Relaxed structures: amorphous Ge34As26Se40

A learned potential made each cell by melting and quenching, and DFT then relaxed it at 0 K.

A cell of the glass, with its volume free (26 As, 34 Ge and 40 Se atoms), relaxed in r2SCAN+rVV10:
100
Lattice="13.9816 0 0 0 13.9816 0 0 0 13.9816" pbc="T T T"
Ge 10.918 1.606 0.065
Ge 13.655 6.701 0.128
Se 5.204 11.337 0.154
Se 11.584 10.67 0.346
Ge 6.327 9.043 0.544
Se 1.633 10.315 0.463
Ge 0.536 3.298 0.714
Se 2.33 1.842 1.041
As 10.4 3.836 1.204
Ge 1.086 12.478 1.403
Se 4.853 4.175 1.516
Se 4.305 8.142 1.848
Ge 7.065 4.978 1.854
Ge 12.688 11.971 2.039
Se 5.142 0.165 2.219
Se 12.212 0.395 2.183
Se 13.835 7.829 2.213
As 9.754 7.706 2.345
Ge 5.594 11.755 2.413
As 7.336 7.378 2.571
Se 8.001 11.676 2.637
Ge 7.84 0.64 2.655
Se 13.296 3.664 2.813
Ge 12.819 6.008 3.365
Se 7.672 3.407 3.567
Ge 4.284 9.778 3.556
As 2.418 12.52 3.552
Ge 5.227 3.175 3.693
As 10.452 0.75 3.761
As 10.412 5.87 3.896
As 1.841 10.155 4.063
Se 11.899 11.019 4.064
Ge 1.77 4.437 4.311
Ge 4.788 0.729 4.654
Se 4.286 5.297 4.863
Ge 7.103 7.786 4.982
Ge 10.332 12.597 4.983
Ge 7.894 11.843 5.137
Se 7.295 0.502 5.154
Se 1.099 13.712 5.158
Se 0.341 6.421 5.281
Se 5.149 8.957 5.636
As 8.993 9.295 5.579
Ge 11.988 1.463 5.695
As 10.79 7.479 5.772
Se 10.017 2.959 6.149
Se 7.19 5.867 6.42
Se 1.666 10.172 6.443
Se 1.84 3.099 6.554
Ge 2.151 12.476 6.936
Se 4.551 12.588 6.951
Ge 3.646 4.727 7.088
Se 11.377 13.309 7.092
Ge 12.903 5.778 7.204
Ge 9.113 6.775 7.456
Ge 11.104 4.105 7.846
As 8.355 9.06 7.967
Se 7.791 12.664 8.203
Ge 0.405 4.153 8.27
As 2.691 6.621 8.326
Ge 9.532 0.655 8.439
As 4.963 3.283 8.491
Se 1.039 13.53 8.745
Se 12.968 7.567 8.779
Se 12.678 2.592 8.89
As 10.416 9.961 9.058
Ge 5.472 12.407 9.24
As 9.542 5.263 9.29
As 4.849 7.091 9.407
Se 2.434 10.046 9.764
Se 7.717 2.226 9.956
As 6.064 4.972 9.96
As 1.739 5.144 10.047
Ge 9.05 11.78 10.092
As 3.131 3.092 10.183
Ge 11.251 6.728 10.255
As 6.046 10.166 10.295
As 4.271 0.311 10.409
Ge 1.63 12.126 10.603
Se 10.448 13.631 10.704
Se 10.151 8.678 11.098
Se 13.401 11.856 11.459
Ge 5.997 1.734 11.555
Se 12.043 4.928 11.612
As 3.939 9.914 11.646
As 3.968 7.411 11.693
Se 7.457 11.446 11.816
Ge 9.275 1.684 11.874
As 4.777 3.932 11.856
Se 13.873 8.101 12.204
As 3.308 12.966 12.216
Se 6.21 7.459 12.55
Se 13.061 2.352 13.043
Ge 13.626 10.249 13.18
Se 7.416 0.98 13.322
Ge 1.243 0.207 13.43
As 8.47 4.73 13.841
Ge 11.501 5.565 13.845
Se 1.558 5.265 13.9
As 9.519 7.002 13.946

A cell of the glass, with its volume free (26 As, 34 Ge and 40 Se atoms), relaxed in r2SCAN+rVV10:
100
Lattice="13.9131 0 0 0 13.9131 0 0 0 13.9131" pbc="T T T"
Ge 7.189 7.664 0.106
Se 13.43 3.347 0.16
As 8.843 10.763 0.237
Ge 10.954 3.194 0.267
Ge 7.735 5.258 0.32
Ge 2 0.485 0.441
Se 2.21 12.004 0.365
Se 12.421 12.183 0.495
As 0.616 6.715 0.588
As 12.913 8.578 0.75
Se 4.301 6.311 1.085
Se 9.613 0.139 1.42
Se 5.783 12.81 1.571
Ge 2.479 7.938 1.888
Se 4.917 2.804 2.1
Se 6.84 8.681 2.231
Ge 10.09 9.719 2.388
Ge 9.811 2.472 2.476
Ge 1.56 11.413 2.577
As 7.623 4.773 2.709
As 2.57 0.869 2.826
As 13.703 9.668 2.844
As 11.978 11.403 2.792
Ge 7.776 13.081 2.796
As 1.757 3.203 2.996
Ge 5.169 5.053 2.962
Se 12.163 5.087 3.054
Se 3.704 10.723 3.473
Ge 8.034 7.025 3.554
Se 0.706 13.396 3.592
Se 11.726 1.382 3.743
Ge 13.335 3.189 3.907
As 8.517 11.048 3.98
Se 7.522 1.026 4.285
Se 2.211 7.192 4.348
Se 10.141 7.919 4.412
Ge 2.787 9.376 5.19
Se 2.581 3.569 5.304
Ge 4.424 5.779 5.316
Ge 11.66 5.969 5.314
As 4.425 1.995 5.468
Ge 6.387 9.58 5.476
As 9.79 12.487 5.529
Se 6.833 6.963 5.581
Se 9.704 4.271 5.745
Se 5.581 12.38 5.844
Se 6.165 3.554 6.055
Ge 11.145 2.105 6.203
Se 0.929 10.482 6.168
Se 13.326 3.245 6.274
Ge 7.672 13.575 6.286
Se 4.303 9.022 6.989
Ge 9.813 11.028 7.459
Se 1.769 0.333 7.557
Se 7.859 9.608 7.601
Se 11.942 10.011 7.748
Ge 2.279 11.749 7.741
Ge 3.984 1.355 7.846
Ge 4.789 11.409 7.996
Ge 9.649 4.615 8.134
Ge 5.829 4.296 8.399
Se 9.461 6.881 8.578
Ge 7.902 0.573 8.711
As 0.98 5.318 8.672
As 12.547 6.137 8.845
Se 5.722 6.549 9.022
Se 11.664 3.842 9.149
Se 5.426 0.049 9.223
Se 3.827 3.278 9.26
Se 7.914 3.393 9.303
Se 9.305 12.287 9.434
Se 12.478 13.761 9.397
As 2.159 7.319 9.55
Ge 12.801 11.394 9.588
Ge 7.054 10.983 9.654
Ge 0.934 13.877 9.942
As 1.337 11.39 10.012
Ge 7.853 6.327 10.397
As 0.607 4.606 11.045
As 7.733 8.822 11.018
As 0.335 8.265 11.097
As 12.741 6.384 11.332
Ge 1.799 1.935 11.376
As 2.778 5.813 11.444
As 11.545 10.201 11.369
Se 10.33 2.146 12.049
Se 7.175 13.868 12.145
As 5.622 8.36 12.21
Se 3.693 0.932 12.728
Se 4.871 10.6 12.668
Se 6.423 3.935 12.787
As 2.042 7.735 12.785
Ge 10.567 11.914 12.83
Ge 9.416 0.18 12.868
As 13.517 10.273 12.903
As 9.216 8.658 12.987
As 13.909 1.202 13.085
Ge 6.722 11.89 13.474
Se 10.067 5.389 13.614
Ge 4.128 3.825 13.813

A cell of the glass, with its volume free (26 As, 34 Ge and 40 Se atoms), relaxed in r2SCAN+rVV10:
100
Lattice="13.8887 0 0 0 13.8887 0 0 0 13.8887" pbc="T T T"
As 11.781 3.188 0.036
Se 7.863 10.812 0.315
As 1.568 4.842 0.401
As 2.663 11.739 0.407
Se 12.229 12.861 0.445
Ge 0.323 2.697 0.512
As 7.735 4.667 0.531
Se 4.153 1.261 0.616
Ge 1.99 0.187 0.704
Ge 8.212 7.098 0.67
Ge 12.868 8.035 0.94
As 5.833 7.802 1.015
Se 2.65 7.837 1.392
As 5.486 5.36 1.454
Se 7.542 0.869 1.568
As 10.529 7.319 1.82
Se 13.798 10.058 2.285
Ge 12.659 0.167 2.481
Ge 5.391 0.626 2.54
As 0.893 1.396 2.544
Ge 7.097 10.707 2.58
Ge 2.469 5.705 2.665
Se 10.864 1.725 2.81
As 8.553 4.165 2.835
As 10.876 5.069 2.788
As 3.087 11.663 2.833
Ge 3.533 9.261 3.123
As 5.947 8.615 3.34
As 5.362 12.277 3.571
Se 9.273 10.858 3.663
Se 0.14 6.205 3.752
Ge 10.186 8.637 3.898
Se 7.394 5.942 3.999
Se 4.641 2.141 4.154
Ge 0.212 8.699 4.162
Se 12.812 12.503 4.268
Se 8.09 13.813 4.855
Ge 10.103 1.216 5.026
Se 2.35 8.882 5.214
As 10.93 5.53 5.266
As 9.003 7.051 5.402
Se 13.381 3.178 5.512
Se 12.098 8.944 5.455
Ge 4.463 0.125 5.618
Ge 12.023 0.023 6.048
Ge 0.674 5.201 5.981
Ge 9.845 3.451 6.158
Se 3.008 4.74 6.209
As 6.75 0.974 6.532
As 7.09 11.088 6.812
Se 2.234 0.901 6.877
As 9.37 10.184 6.919
Se 7.668 3.802 7.024
Se 6.224 7.477 7.304
Se 0.495 11.811 7.446
As 10.852 12.124 7.445
Ge 13.337 1.761 7.584
Se 0.043 6.726 7.716
Ge 2.733 3.016 7.843
Ge 7.848 5.967 8.14
As 6.993 13.098 8.243
Se 11.127 3.235 8.293
Se 3.744 11.342 8.519
Se 4.927 2.585 8.583
Se 9.854 7.077 8.776
As 6.606 9.355 8.802
Ge 9.311 13.28 8.92
Ge 1.981 13.096 9.04
As 12.696 11.689 9.103
Se 12.363 9.298 9.214
As 9.08 9.323 9.253
Se 1.151 3.554 9.586
Ge 1.416 5.964 9.56
As 3.84 6.523 9.57
Ge 10.186 1.529 9.713
Ge 4.96 4.419 10.087
Ge 5.642 11.792 10.127
Se 7.233 5.177 10.379
Ge 2.923 9.814 10.454
Se 12.198 0.868 10.834
Se 9.449 12.059 10.971
Ge 6.558 7.578 11.11
Se 4.55 13.812 11.07
Se 8.387 2.055 11.184
Ge 13.46 9.198 11.336
Se 0.991 11.146 11.381
As 1.009 7.242 11.626
Se 12.393 4.203 11.845
As 4.151 7.139 11.958
Se 4.613 3.224 12.08
Se 4.804 10.288 12.143
Ge 8.963 0.061 12.396
Se 8.62 7.896 12.358
Se 1.148 1.28 12.649
Se 11.85 9.392 13.05
Ge 11.288 0.809 13.089
Ge 4.71 12.632 13.121
Ge 13.461 5.977 13.181
Ge 3.983 5.106 13.345
Ge 7.126 13.071 13.833

A cell of the glass, with its volume free (26 As, 34 Ge and 40 Se atoms), relaxed in r2SCAN+rVV10:
100
Lattice="13.8279 0 0 0 13.8279 0 0 0 13.8279" pbc="T T T"
Ge 12.519 7.553 0.345
Ge 4.162 6.963 0.419
Se 10.114 8.215 0.373
Se 8.204 11.32 0.357
Se 6.503 7.493 0.486
Ge 13.814 12.873 0.838
Ge 8.654 4.842 0.877
Se 10.712 3.545 1.152
As 3.59 4.699 1.331
Se 12.134 11.182 1.291
As 1.225 5.416 1.481
Ge 10.682 13.372 1.52
Se 3.126 8.739 1.643
As 3.793 13.475 1.592
Se 12.753 0.918 1.778
As 1.956 11.864 1.815
Se 6.85 3.321 2.188
Ge 8.505 1.312 2.337
As 5.292 11.851 2.753
Ge 1.664 7.374 2.89
Ge 6.912 7.567 2.877
As 3.348 1.477 3.21
Se 8.944 6.079 3.175
As 0.42 3.882 3.257
Se 13.685 8.766 3.614
Ge 6.748 13.687 3.635
Se 12.268 5.21 3.661
Se 5.106 6.26 3.766
Se 9.466 10.009 3.929
Ge 7.928 4.088 4.193
As 1.414 12.019 4.187
Ge 7.008 9.652 4.329
As 1.345 0.643 4.478
Se 9.434 2.326 4.503
Ge 3.795 11.76 4.714
As 5.26 1.451 4.796
Se 11.284 12.988 4.871
As 1.948 4.277 5.21
As 2.215 6.719 5.254
Ge 9.43 11.669 5.56
Se 3.932 9.627 5.787
Ge 12.65 5.989 5.876
As 0.184 8.054 5.915
Se 7.461 12.92 5.853
Ge 5.771 6.443 6.036
Se 12.48 2.309 6.228
Se 6.888 4.318 6.312
Se 10.313 6.358 6.302
Se 7.366 8.155 6.312
Ge 4.283 13.577 6.287
As 2.359 1.142 6.686
Ge 0.174 4.189 6.938
Ge 12.265 13.739 6.924
Ge 10.159 2.665 7.403
As 3.715 6.774 7.437
As 0.083 11.947 7.381
Ge 11.597 9.436 7.733
Se 9.336 10.644 7.795
Ge 4.426 10.313 8.032
As 3.402 4.548 8.114
As 5.196 12.642 8.375
Ge 1.536 13.574 8.487
Ge 10.048 6.12 8.62
Se 10.767 0.406 8.703
Se 0.688 7.118 9.096
As 1.168 4.704 9.206
Se 7.783 5.866 9.195
Se 5.828 8.788 9.308
Se 12.783 11.034 9.273
Se 11.291 4.215 9.412
As 2.456 10.24 9.497
Se 0.448 1.557 9.644
Se 10.788 8.125 9.817
Ge 10.074 12.012 9.866
As 3.228 12.563 9.971
Se 8.376 2.055 10.055
Se 4.657 1.744 10.218
Se 7.563 12.349 10.635
Ge 12.931 7.408 10.898
Ge 4.115 9.146 11
As 4.282 5.065 11.1
Ge 9.747 3.643 11.299
Ge 6.569 2.414 11.481
As 8.356 5.767 11.542
Ge 1.291 1.201 11.831
As 3.157 7.067 12.024
Ge 7.215 10.07 12.103
Se 13.408 9.208 12.313
Se 0.257 12.928 12.298
As 3.685 1.168 12.352
Se 12.317 5.732 12.354
As 6.369 4.641 12.512
Se 4.879 10.672 12.648
Ge 8.251 13.189 12.737
Se 10.526 0.072 12.792
Ge 11.453 2.569 12.885
Ge 3.174 3.612 12.93
Se 0.777 3.175 13.045
Ge 10.694 10.297 13.102
Se 6.743 1.022 13.479

A cell of the glass, with its volume free (26 As, 34 Ge and 40 Se atoms), relaxed in r2SCAN+rVV10:
100
Lattice="13.8671 0 0 0 13.8671 0 0 0 13.8671" pbc="T T T"
Ge 9.847 5.571 0.016
Se 0.822 7.048 0.011
Ge 13.798 4.795 0.123
Ge 7.817 10.882 0.293
Se 10.325 12.422 0.316
Ge 3.463 11.53 0.424
Ge 13.628 13.721 0.539
Se 4.578 5.877 0.678
Ge 5.24 8.123 0.713
Ge 6.7 4.727 0.871
Se 5.818 12.239 1.101
As 6.015 2.358 1.211
Se 9.918 3.433 1.189
As 1.7 1.103 1.354
Ge 9.598 6.987 2.1
Ge 11.996 12.642 2.061
Ge 1.148 3.638 2.313
Se 13.043 10.568 2.551
Se 2.555 11.266 2.708
Se 5.604 9.091 2.831
Se 9.145 0.517 2.934
Se 12.931 2.479 3.041
As 7.803 5.462 2.962
Se 11.679 6.185 3.149
Ge 10.992 3.95 3.277
Ge 2.378 13.542 3.267
As 8.536 10.86 3.846
Ge 6.164 7.041 3.901
Se 4.415 0.634 4.038
Se 0.83 7.418 3.989
As 9.576 8.627 3.967
As 11.134 13.665 4.123
Ge 11.697 9.817 4.335
Se 4.214 5.714 4.355
Ge 8.526 1.782 4.842
Se 6.529 3.043 4.764
Se 0.626 13.704 4.897
Se 2.021 3.312 5.09
Se 4.862 10.884 5.417
As 10.361 11.641 5.356
Ge 13.678 2.193 5.514
As 2.744 7.23 5.497
Se 10.257 3.268 5.557
As 13.672 8.882 5.629
Ge 7.119 10.223 5.831
As 7.287 7.75 5.945
Ge 1.136 11.324 6.138
As 3.874 0.817 6.409
Se 7.914 0.191 6.509
Ge 1.741 5.234 6.558
Ge 6.13 1.832 6.813
Se 13.23 5.274 6.91
Ge 4.644 12.448 7.175
Se 10.438 7.715 7.281
As 7.275 5.344 7.396
Se 12.975 11.213 7.542
Ge 12.797 7.578 7.644
As 5.689 7.219 7.734
As 8.045 10.847 8.027
Ge 9.331 2.574 8.309
Se 2.556 11.77 8.258
Se 2.79 4.942 8.645
As 3.344 9.416 8.571
As 11.669 0.42 8.683
As 6.86 3.174 8.777
Ge 9.158 6.239 8.751
As 6.207 12.171 9.042
Ge 6.926 8.915 9.115
Se 13.352 2.139 9.199
Se 3.499 1.018 9.588
Se 10.381 4.446 9.592
Ge 0.493 4.751 9.566
Ge 12.865 12.358 9.685
Ge 0.125 7.309 9.948
Se 9.824 0.892 10.078
As 5.118 10.237 10.216
As 8.642 7.863 10.506
Se 2.084 8.627 10.451
Ge 5.794 1.432 10.597
Se 11.242 10.887 10.616
As 1.119 11.951 11.016
Ge 2.143 0.315 11.392
Ge 0.294 1.876 11.457
Se 5.07 3.572 11.57
As 6.801 6.727 11.691
Se 7.767 11.892 11.926
Se 1.321 3.979 12.042
Ge 12.921 7.558 12.323
Se 11.817 5.316 12.454
As 7.939 4.726 12.575
Ge 6.116 13.493 12.747
Se 12.388 1.28 12.926
Ge 11.839 11.013 12.886
As 0.388 11.58 13.32
As 3.523 0.48 13.459
Se 7.376 8.261 13.531
Se 11.234 8.808 13.543
Se 3.534 9.225 13.461
Se 7.618 1.337 13.612
As 4.066 2.912 13.6

A cell of the glass, with its volume free (26 As, 34 Ge and 40 Se atoms), relaxed in r2SCAN+rVV10:
100
Lattice="14.0085 0 0 0 14.0085 0 0 0 14.0085" pbc="T T T"
Se 10.429 4.343 0.008
As 4.471 5.429 0.042
Se 7.457 2.393 0.237
Ge 9.377 8.81 0.639
Ge 5.192 3.129 0.717
Se 2.154 12.971 0.709
Se 12.506 13.331 0.719
Se 11.574 7.946 0.76
Ge 13.854 3.944 0.889
Se 0.681 9.623 1.031
Se 4.507 9.76 1.359
Se 9.389 11.086 1.392
Se 1.816 2.67 1.669
Ge 3.895 0.395 2.529
Se 7.311 5.741 2.543
Se 5.942 13.035 2.471
Ge 7.255 1.101 2.725
Ge 8.296 7.891 2.737
Ge 2.114 11.058 2.728
Se 5.214 2.676 3.088
Se 13.317 4.795 3.132
Se 3.189 5.834 3.335
Ge 1.531 4.12 3.512
As 13.451 0.45 3.67
Se 12.385 10.474 3.691
Se 10.319 2.288 3.823
Se 6.872 9.328 3.929
Ge 0.147 12.09 4.034
Se 10.212 7.352 4.314
Se 9.78 12.645 4.742
As 1.525 9.176 4.777
Se 3.118 13.461 4.751
As 6.767 5.424 4.854
Ge 11.437 0.606 5.115
Ge 1.282 0.924 5.251
Ge 2.503 7.017 5.286
Se 2.148 3.101 5.548
Ge 11.17 10.799 5.647
Ge 9.065 5.612 5.65
Ge 6.397 7.759 5.701
As 3.631 10.025 5.732
Ge 10.324 3.582 5.819
As 7.481 1.366 5.963
Ge 9.99 8.766 6.347
Se 6.286 11.7 6.265
Se 0.731 6.042 6.493
Ge 0.404 12.093 6.548
Ge 8.191 13.095 6.521
As 12.517 3.156 6.817
As 4.229 7.888 6.847
Ge 13.949 8.422 6.85
As 5.182 1.384 6.953
Se 0.631 0.31 7.435
As 11.301 1.097 7.559
As 9.096 2.387 7.563
As 7.906 8.427 7.569
Ge 2.293 10.877 7.601
Se 12.318 11.483 7.581
As 11.338 7.206 7.762
Ge 5.345 13.144 7.932
As 8.964 6.231 8.006
Se 5.89 4.74 8.496
Se 9.197 12.701 8.622
Se 1.401 9.038 8.773
As 2.415 4.127 8.971
As 12.543 4.365 9.023
Ge 5.556 2.44 9.144
Se 3.563 12.186 9.151
Ge 7.101 13.304 9.664
Se 0.416 3.049 9.779
Se 11.322 8.294 9.924
Se 5.716 8.223 10.14
Se 3.481 2.371 10.264
Ge 5.069 5.94 10.417
Se 11.034 3.198 10.465
As 7.347 1.531 10.612
As 2.633 5.985 10.68
Se 13.317 13.914 11.013
As 9.725 6.965 11.206
Se 6.69 11.544 11.156
As 13.513 11.582 11.338
As 13.378 5.63 11.936
Se 11.39 10.727 12
Se 2.929 10.497 12.129
As 8.615 8.867 12.29
As 6.376 5.573 12.479
As 6.249 8.089 12.506
Se 9.697 0.051 12.652
As 2.57 4.539 12.666
Ge 6.352 0.761 12.787
Ge 12.024 0.828 12.846
Ge 12.282 3.407 12.761
Ge 11.292 6.346 13.031
Se 4.127 1.448 13.436
Ge 0.969 11.351 13.387
Ge 6.75 12.352 13.473
Ge 10.693 12.184 13.742
As 0.872 5.965 13.797
Ge 2.875 8.594 13.927
Ge 4.292 11.672 13.92
